Relaxed crystal structures

Zr2PtGe (P21/m), relaxed in r2SCAN:
{"group": "P2_1/m", "cell": {"a": 5.473, "b": 3.905, "c": 7.793, "beta": 111.16}, "sites": [["Zr", "2e", 0.2077, 0.25, 0.4316], ["Zr", "2e", 0.2207, 0.25, 0.9227], ["Pt", "2e", 0.6688, 0.25, 0.3002], ["Ge", "2e", 0.6745, 0.25, 0.7975]]}

Y2PtGe (Pmn21), relaxed in r2SCAN:
{"group": "Pmn2_1", "cell": {"a": 4.302, "b": 7.37, "c": 5.738}, "sites": [["Y", "2a", 0, 0.9411, 0.13], ["Y", "2a", 0, 0.4159, 0.3488], ["Pt", "2a", 0, 0.7909, 0.6336], ["Ge", "2a", 0, 0.3016, 0.8428]]}

LaPt2Ge (P63/mmc), relaxed in r2SCAN:
{"group": "P6_3/mmc", "cell": {"a": 4.371, "c": 10.115}, "sites": [["Pt", "4f", "1/3", "2/3", 0.5629], ["La", "2c", "1/3", "2/3", 0.25], ["Ge", "2a", 0, 0, 0]]}
